Relaxed structures from a DFT study of CF2C(O)CHC(CF3)O adsorbed on Al-terminated θ-CuAl2(001)

They can include metastable forms and reference structures, such as a clean host or a free molecule. Learned potentials proposed many of the starting structures, and made any amorphous part.

A slab (Al80C5Cu30F5HO2), relaxed in rev-vdW-DF2 with the first 60 atoms held:
123
Lattice="13.5152 0 0 0 13.5152 0 0 0 25" pbc="T T F"
Al 2.275 0.068 6
Al 5.474 0.428 6
Al 13.447 2.275 6
Al 3.131 2.635 6
Al 7.681 2.771 6
Al 10.88 3.131 6
Al 5.338 4.978 6
Al 8.537 5.338 6
Al 13.087 5.474 6
Al 2.771 5.834 6
Al 10.744 7.681 6
Al 0.428 8.041 6
Al 4.978 8.177 6
Al 8.177 8.537 6
Al 2.635 10.384 6
Al 5.834 10.744 6
Al 10.384 10.88 6
Al 0.068 11.24 6
Al 8.041 13.087 6
Al 11.24 13.447 6
Cu 0 0 7.218
Cu 9.461 1.352 7.218
Cu 5.406 2.703 7.218
Cu 1.352 4.055 7.218
Cu 10.812 5.406 7.218
Cu 6.758 6.758 7.218
Cu 2.703 8.109 7.218
Cu 12.164 9.461 7.218
Cu 8.109 10.812 7.218
Cu 4.055 12.164 7.218
Al 3.987 0.924 8.435
Al 7.186 1.284 8.435
Al 11.736 1.419 8.435
Al 1.419 1.779 8.435
Al 9.393 3.627 8.435
Al 12.591 3.987 8.435
Al 3.627 4.122 8.435
Al 6.826 4.482 8.435
Al 1.284 6.33 8.435
Al 4.482 6.69 8.435
Al 9.033 6.826 8.435
Al 12.232 7.186 8.435
Al 6.69 9.033 8.435
Al 9.889 9.393 8.435
Al 0.924 9.529 8.435
Al 4.122 9.889 8.435
Al 12.096 11.736 8.435
Al 1.779 12.096 8.435
Al 6.33 12.232 8.435
Al 9.529 12.591 8.435
Cu 0 0 9.653
Cu 9.461 1.352 9.653
Cu 5.406 2.703 9.653
Cu 1.352 4.055 9.653
Cu 10.812 5.406 9.653
Cu 6.758 6.758 9.653
Cu 2.703 8.109 9.653
Cu 12.164 9.461 9.653
Cu 8.109 10.812 9.653
Cu 4.055 12.164 9.653
Al 5.488 0.434 10.805
Al 13.387 2.281 10.773
Al 3.112 2.606 10.767
Al 7.654 2.812 10.793
Al 5.335 4.993 10.817
Al 8.515 5.346 10.797
Al 13.114 5.519 10.776
Al 2.825 5.79 10.832
Al 4.977 8.15 10.827
Al 8.229 8.537 10.8
Al 2.593 10.361 10.764
Al 5.819 10.712 10.787
Al 10.402 10.879 10.823
Al 0.071 11.211 10.783
Al 8.023 13.109 10.818
Al 11.229 13.437 10.821
Al 2.246 0.044 10.872
Al 10.848 3.147 10.883
Al 10.786 7.678 10.86
Al 0.481 8.056 10.878
Cu 5.338 2.756 12.139
Cu 1.342 4.023 12.071
Cu 6.77 6.814 12.103
Cu 2.784 8.023 12.072
Cu 8.135 10.846 12.125
Cu 4.006 12.162 12.132
Cu 13.511 13.441 12.149
Cu 9.431 1.425 12.159
Cu 10.78 5.392 12.162
Cu 12.265 9.414 12.204
Al 6.65 9.154 13.036
Al 1.627 11.67 13.041
Al 3.913 0.9 13.065
Al 7.134 1.286 13.087
Al 11.769 1.48 13.079
Al 1.334 1.731 13.085
Al 8.962 3.787 13.064
Al 12.594 3.979 13.09
Al 9.034 6.872 13.104
Al 12.44 7.053 13.053
Al 9.907 9.346 13.091
Al 4.081 9.928 13.082
Al 12.016 11.706 13.09
Al 6.324 12.298 13.068
Al 9.572 12.638 13.085
Al 1.454 6.193 13.182
Al 6.364 4.688 13.341
Al 3.345 3.568 13.387
Al 4.748 7.245 13.538
Al 1.012 9.036 13.563
O 4.926 5.568 14.324
C 3.726 4.934 14.902
O 3.871 7.915 15.05
C 2.569 5.916 15.108
C 2.754 7.303 15.344
C 1.585 8.232 15.532
H 1.721 5.466 15.64
F 5.212 3.482 16.063
C 4.153 4.333 16.23
F 0.537 7.588 16.174
F 1.943 9.303 16.329
F 3.14 3.614 16.777
F 4.542 5.251 17.149

A slab (Al80C5Cu30F5HO2), relaxed in rev-vdW-DF2 with the first 60 atoms held:
123
Lattice="13.5152 0 0 0 13.5152 0 0 0 25" pbc="T T F"
Al 2.275 0.068 6
Al 5.474 0.428 6
Al 13.447 2.275 6
Al 3.131 2.635 6
Al 7.681 2.771 6
Al 10.88 3.131 6
Al 5.338 4.978 6
Al 8.537 5.338 6
Al 13.087 5.474 6
Al 2.771 5.834 6
Al 10.744 7.681 6
Al 0.428 8.041 6
Al 4.978 8.177 6
Al 8.177 8.537 6
Al 2.635 10.384 6
Al 5.834 10.744 6
Al 10.384 10.88 6
Al 0.068 11.24 6
Al 8.041 13.087 6
Al 11.24 13.447 6
Cu 0 0 7.218
Cu 9.461 1.352 7.218
Cu 5.406 2.703 7.218
Cu 1.352 4.055 7.218
Cu 10.812 5.406 7.218
Cu 6.758 6.758 7.218
Cu 2.703 8.109 7.218
Cu 12.164 9.461 7.218
Cu 8.109 10.812 7.218
Cu 4.055 12.164 7.218
Al 3.987 0.924 8.435
Al 7.186 1.284 8.435
Al 11.736 1.419 8.435
Al 1.419 1.779 8.435
Al 9.393 3.627 8.435
Al 12.591 3.987 8.435
Al 3.627 4.122 8.435
Al 6.826 4.482 8.435
Al 1.284 6.33 8.435
Al 4.482 6.69 8.435
Al 9.033 6.826 8.435
Al 12.232 7.186 8.435
Al 6.69 9.033 8.435
Al 9.889 9.393 8.435
Al 0.924 9.529 8.435
Al 4.122 9.889 8.435
Al 12.096 11.736 8.435
Al 1.779 12.096 8.435
Al 6.33 12.232 8.435
Al 9.529 12.591 8.435
Cu 0 0 9.653
Cu 9.461 1.352 9.653
Cu 5.406 2.703 9.653
Cu 1.352 4.055 9.653
Cu 10.812 5.406 9.653
Cu 6.758 6.758 9.653
Cu 2.703 8.109 9.653
Cu 12.164 9.461 9.653
Cu 8.109 10.812 9.653
Cu 4.055 12.164 9.653
Al 2.274 0.052 10.843
Al 5.495 0.419 10.807
Al 13.426 2.261 10.815
Al 3.115 2.603 10.804
Al 7.694 2.803 10.805
Al 10.898 3.126 10.803
Al 5.339 4.981 10.816
Al 8.552 5.351 10.839
Al 13.095 5.534 10.828
Al 2.813 5.818 10.755
Al 10.761 7.695 10.811
Al 4.979 8.206 10.818
Al 8.218 8.539 10.797
Al 2.596 10.381 10.778
Al 5.831 10.733 10.822
Al 0.062 11.214 10.833
Al 8.047 13.082 10.835
Al 11.236 13.393 10.767
Al 0.416 8.069 10.899
Al 10.398 10.855 10.877
Cu 9.459 1.351 12.114
Cu 5.404 2.712 12.121
Cu 1.312 4.051 12.132
Cu 6.756 6.776 12.133
Cu 2.676 8.107 12.122
Cu 12.157 9.466 12.081
Cu 8.127 10.823 12.149
Cu 4.049 12.163 12.122
Cu 0.022 13.459 12.139
Cu 10.845 5.442 12.159
Al 12.518 3.822 13.045
Al 1.286 6.307 13.014
Al 9.061 7.012 13.028
Al 1.761 11.855 13.032
Al 9.738 12.57 13.017
Al 3.935 0.945 13.076
Al 7.166 1.243 13.071
Al 11.723 1.311 13.127
Al 1.447 1.755 13.094
Al 9.374 3.632 13.081
Al 3.618 4.164 13.071
Al 6.89 4.473 13.081
Al 4.458 6.645 13.071
Al 6.626 9.074 13.089
Al 4.101 9.888 13.114
Al 6.33 12.277 13.091
Al 12.285 11.643 13.3
Al 11.887 7.369 13.353
Al 0.903 9.375 13.42
Al 9.85 9.54 13.406
O 13.512 6.861 14.217
C 0.168 8.164 14.99
O 10.324 9.849 15.175
C 12.242 8.482 15.306
C 11.623 9.747 15.373
C 12.322 11.055 15.351
F 2.196 7.17 15.755
H 11.664 7.686 15.808
F 0.071 11.002 15.911
F 11.619 12.008 16.072
C 1.03 7.77 16.174
F 1.378 8.831 16.924
F 0.426 6.869 16.999

A slab (Al80C5Cu30F5HO2), relaxed in rev-vdW-DF2 with the first 60 atoms held:
123
Lattice="13.5152 0 0 0 13.5152 0 0 0 25" pbc="T T F"
Al 2.275 0.068 6
Al 5.474 0.428 6
Al 13.447 2.275 6
Al 3.131 2.635 6
Al 7.681 2.771 6
Al 10.88 3.131 6
Al 5.338 4.978 6
Al 8.537 5.338 6
Al 13.087 5.474 6
Al 2.771 5.834 6
Al 10.744 7.681 6
Al 0.428 8.041 6
Al 4.978 8.177 6
Al 8.177 8.537 6
Al 2.635 10.384 6
Al 5.834 10.744 6
Al 10.384 10.88 6
Al 0.068 11.24 6
Al 8.041 13.087 6
Al 11.24 13.447 6
Cu 0 0 7.218
Cu 9.461 1.352 7.218
Cu 5.406 2.703 7.218
Cu 1.352 4.055 7.218
Cu 10.812 5.406 7.218
Cu 6.758 6.758 7.218
Cu 2.703 8.109 7.218
Cu 12.164 9.461 7.218
Cu 8.109 10.812 7.218
Cu 4.055 12.164 7.218
Al 3.987 0.924 8.435
Al 7.186 1.284 8.435
Al 11.736 1.419 8.435
Al 1.419 1.779 8.435
Al 9.393 3.627 8.435
Al 12.591 3.987 8.435
Al 3.627 4.122 8.435
Al 6.826 4.482 8.435
Al 1.284 6.33 8.435
Al 4.482 6.69 8.435
Al 9.033 6.826 8.435
Al 12.232 7.186 8.435
Al 6.69 9.033 8.435
Al 9.889 9.393 8.435
Al 0.924 9.529 8.435
Al 4.122 9.889 8.435
Al 12.096 11.736 8.435
Al 1.779 12.096 8.435
Al 6.33 12.232 8.435
Al 9.529 12.591 8.435
Cu 0 0 9.653
Cu 9.461 1.352 9.653
Cu 5.406 2.703 9.653
Cu 1.352 4.055 9.653
Cu 10.812 5.406 9.653
Cu 6.758 6.758 9.653
Cu 2.703 8.109 9.653
Cu 12.164 9.461 9.653
Cu 8.109 10.812 9.653
Cu 4.055 12.164 9.653
Al 13.404 2.298 10.722
Al 5.476 0.423 10.778
Al 7.675 2.797 10.801
Al 10.877 3.141 10.83
Al 5.299 4.951 10.8
Al 8.518 5.328 10.82
Al 13.108 5.521 10.788
Al 2.789 5.822 10.753
Al 10.745 7.682 10.836
Al 8.188 8.524 10.82
Al 2.623 10.413 10.796
Al 5.817 10.698 10.778
Al 10.406 10.885 10.821
Al 0.102 11.244 10.786
Al 8.024 13.089 10.818
Al 11.247 13.417 10.817
Al 2.295 0.092 10.91
Al 3.132 2.626 10.888
Al 0.448 8.061 10.861
Al 4.966 8.162 10.858
Cu 9.483 1.347 12.145
Cu 5.358 2.669 12.132
Cu 1.393 4.077 12.09
Cu 10.811 5.41 12.145
Cu 6.705 6.742 12.149
Cu 2.702 8.129 12.145
Cu 12.204 9.447 12.141
Cu 8.138 10.793 12.126
Cu 4.054 12.167 12.095
Cu 0.029 13.502 12.117
Al 4.328 6.369 12.996
Al 1.022 9.818 13.049
Al 7.231 1.251 13.069
Al 11.771 1.48 13.069
Al 1.111 1.876 13.121
Al 9.271 3.668 13.076
Al 12.619 3.989 13.068
Al 6.763 4.463 13.138
Al 1.367 6.292 13.143
Al 9.006 6.862 13.095
Al 12.382 7.132 13.071
Al 6.599 9.06 13.073
Al 9.906 9.322 13.086
Al 4.116 9.918 13.117
Al 12.161 11.712 13.132
Al 6.38 12.176 13.065
Al 9.661 12.541 13.074
Al 4.6 0.669 13.391
Al 1.879 12.333 13.421
Al 3.474 3.628 13.603
O 2.452 2.104 14.303
C 3.307 1.079 14.94
O 4.3 3.84 15.18
C 2.475 13.331 15.155
F 3.298 12.449 15.881
F 1.4 0.1 16.016
C 3.966 1.655 16.133
C 4.395 2.937 16.171
H 4.136 1.005 16.99
F 6.377 3.908 17.025
C 5.116 3.505 17.37
F 4.484 4.6 17.864
F 5.244 2.615 18.379

A slab (Al80C5Cu30F5HO2), relaxed in rev-vdW-DF2 with the first 60 atoms held:
123
Lattice="13.5152 0 0 0 13.5152 0 0 0 25" pbc="T T F"
Al 2.275 0.068 6
Al 5.474 0.428 6
Al 13.447 2.275 6
Al 3.131 2.635 6
Al 7.681 2.771 6
Al 10.88 3.131 6
Al 5.338 4.978 6
Al 8.537 5.338 6
Al 13.087 5.474 6
Al 2.771 5.834 6
Al 10.744 7.681 6
Al 0.428 8.041 6
Al 4.978 8.177 6
Al 8.177 8.537 6
Al 2.635 10.384 6
Al 5.834 10.744 6
Al 10.384 10.88 6
Al 0.068 11.24 6
Al 8.041 13.087 6
Al 11.24 13.447 6
Cu 0 0 7.218
Cu 9.461 1.352 7.218
Cu 5.406 2.703 7.218
Cu 1.352 4.055 7.218
Cu 10.812 5.406 7.218
Cu 6.758 6.758 7.218
Cu 2.703 8.109 7.218
Cu 12.164 9.461 7.218
Cu 8.109 10.812 7.218
Cu 4.055 12.164 7.218
Al 3.987 0.924 8.435
Al 7.186 1.284 8.435
Al 11.736 1.419 8.435
Al 1.419 1.779 8.435
Al 9.393 3.627 8.435
Al 12.591 3.987 8.435
Al 3.627 4.122 8.435
Al 6.826 4.482 8.435
Al 1.284 6.33 8.435
Al 4.482 6.69 8.435
Al 9.033 6.826 8.435
Al 12.232 7.186 8.435
Al 6.69 9.033 8.435
Al 9.889 9.393 8.435
Al 0.924 9.529 8.435
Al 4.122 9.889 8.435
Al 12.096 11.736 8.435
Al 1.779 12.096 8.435
Al 6.33 12.232 8.435
Al 9.529 12.591 8.435
Cu 0 0 9.653
Cu 9.461 1.352 9.653
Cu 5.406 2.703 9.653
Cu 1.352 4.055 9.653
Cu 10.812 5.406 9.653
Cu 6.758 6.758 9.653
Cu 2.703 8.109 9.653
Cu 12.164 9.461 9.653
Cu 8.109 10.812 9.653
Cu 4.055 12.164 9.653
Al 2.258 0.099 10.821
Al 5.474 0.413 10.812
Al 3.134 2.62 10.825
Al 7.693 2.824 10.821
Al 10.912 3.122 10.788
Al 5.322 4.995 10.759
Al 13.088 5.479 10.787
Al 2.799 5.84 10.799
Al 10.713 7.667 10.782
Al 0.413 8.02 10.806
Al 5 8.189 10.812
Al 8.199 8.509 10.801
Al 2.599 10.407 10.82
Al 5.829 10.722 10.803
Al 0.06 11.251 10.823
Al 7.997 13.057 10.788
Al 11.221 13.402 10.796
Al 13.421 2.318 10.853
Al 8.57 5.346 10.92
Al 10.378 10.848 10.851
Cu 9.402 1.269 12.041
Cu 5.433 2.688 12.142
Cu 1.406 4.079 12.112
Cu 10.825 5.353 12.11
Cu 6.818 6.738 12.14
Cu 2.717 8.144 12.127
Cu 12.147 9.456 12.134
Cu 8.124 10.768 12.131
Cu 4.024 12.164 12.121
Cu 13.44 0.091 12.184
Al 7.144 1.122 13.041
Al 3.928 0.925 13.092
Al 11.62 1.604 13.103
Al 1.465 1.815 13.118
Al 9.45 3.441 13.072
Al 3.687 4.184 13.083
Al 6.738 4.504 13.097
Al 1.273 6.422 13.053
Al 4.497 6.672 13.076
Al 12.205 7.197 13.073
Al 6.686 9.008 13.105
Al 9.822 9.141 13.06
Al 0.93 9.618 13.078
Al 4.216 9.883 13.067
Al 12.046 11.752 13.114
Al 1.722 12.114 13.098
Al 6.311 12.172 13.116
Al 9.56 12.553 13.085
Al 12.874 4.495 13.35
Al 9.045 6.64 13.442
O 8.171 4.099 14.277
O 10.624 2.815 14.409
C 8.794 5.212 15.03
C 10.979 3.861 15.255
C 12.457 3.974 15.331
C 10.141 4.882 15.565
F 13.039 2.751 15.709
F 6.566 5.778 15.669
C 7.837 5.575 16.149
H 10.569 5.659 16.204
F 12.869 4.898 16.264
F 8.225 6.718 16.763
F 7.721 4.62 17.105

A slab (Al80C5Cu30F5HO2), relaxed in rev-vdW-DF2 with the first 60 atoms held:
123
Lattice="13.5152 0 0 0 13.5152 0 0 0 25" pbc="T T F"
Al 2.275 0.068 6
Al 5.474 0.428 6
Al 13.447 2.275 6
Al 3.131 2.635 6
Al 7.681 2.771 6
Al 10.88 3.131 6
Al 5.338 4.978 6
Al 8.537 5.338 6
Al 13.087 5.474 6
Al 2.771 5.834 6
Al 10.744 7.681 6
Al 0.428 8.041 6
Al 4.978 8.177 6
Al 8.177 8.537 6
Al 2.635 10.384 6
Al 5.834 10.744 6
Al 10.384 10.88 6
Al 0.068 11.24 6
Al 8.041 13.087 6
Al 11.24 13.447 6
Cu 0 0 7.218
Cu 9.461 1.352 7.218
Cu 5.406 2.703 7.218
Cu 1.352 4.055 7.218
Cu 10.812 5.406 7.218
Cu 6.758 6.758 7.218
Cu 2.703 8.109 7.218
Cu 12.164 9.461 7.218
Cu 8.109 10.812 7.218
Cu 4.055 12.164 7.218
Al 3.987 0.924 8.435
Al 7.186 1.284 8.435
Al 11.736 1.419 8.435
Al 1.419 1.779 8.435
Al 9.393 3.627 8.435
Al 12.591 3.987 8.435
Al 3.627 4.122 8.435
Al 6.826 4.482 8.435
Al 1.284 6.33 8.435
Al 4.482 6.69 8.435
Al 9.033 6.826 8.435
Al 12.232 7.186 8.435
Al 6.69 9.033 8.435
Al 9.889 9.393 8.435
Al 0.924 9.529 8.435
Al 4.122 9.889 8.435
Al 12.096 11.736 8.435
Al 1.779 12.096 8.435
Al 6.33 12.232 8.435
Al 9.529 12.591 8.435
Cu 0 0 9.653
Cu 9.461 1.352 9.653
Cu 5.406 2.703 9.653
Cu 1.352 4.055 9.653
Cu 10.812 5.406 9.653
Cu 6.758 6.758 9.653
Cu 2.703 8.109 9.653
Cu 12.164 9.461 9.653
Cu 8.109 10.812 9.653
Cu 4.055 12.164 9.653
Al 7.993 13.109 10.746
Al 5.465 0.437 10.828
Al 3.111 2.604 10.773
Al 7.705 2.782 10.808
Al 10.928 3.102 10.767
Al 5.31 4.976 10.823
Al 8.533 5.315 10.8
Al 13.09 5.473 10.84
Al 2.764 5.815 10.822
Al 10.737 7.69 10.805
Al 0.419 8.05 10.845
Al 4.97 8.192 10.829
Al 8.189 8.526 10.814
Al 2.599 10.413 10.793
Al 5.823 10.727 10.816
Al 10.417 10.94 10.818
Al 0.057 11.254 10.809
Al 2.265 0.071 10.858
Al 13.455 2.243 10.87
Al 11.275 13.468 10.907
Cu 9.511 1.337 12.116
Cu 5.429 2.709 12.127
Cu 10.818 5.406 12.11
Cu 6.729 6.748 12.13
Cu 2.695 8.115 12.135
Cu 8.13 10.794 12.126
Cu 4.074 12.192 12.125
Cu 0.018 13.494 12.069
Cu 1.306 4.013 12.162
Cu 12.162 9.519 12.162
Al 3.853 1.025 13.028
Al 12.47 3.806 13.039
Al 9.867 9.264 13.042
Al 1.006 9.707 13.044
Al 9.508 12.583 12.998
Al 7.211 1.24 13.072
Al 9.446 3.597 13.104
Al 3.585 4.061 13.117
Al 6.948 4.447 13.06
Al 1.222 6.34 13.093
Al 4.419 6.566 13.065
Al 9.014 6.798 13.102
Al 12.259 7.186 13.088
Al 6.606 9.049 13.075
Al 4.122 9.917 13.105
Al 6.375 12.279 13.081
Al 1.315 1.78 13.319
Al 1.916 12.235 13.329
Al 11.731 1.3 13.445
Al 12.474 11.685 13.382
O 10.84 12.248 14.235
O 0.493 1.259 14.904
C 11.477 13.402 14.978
C 0.462 0.023 15.36
C 1.751 12.812 15.39
C 12.784 12.818 15.425
F 9.281 0.486 15.715
F 2.8 0.059 15.871
C 10.557 0.209 16.136
H 12.761 11.936 16.08
F 1.697 11.675 16.179
F 11.007 1.297 16.803
F 10.436 12.714 17.04
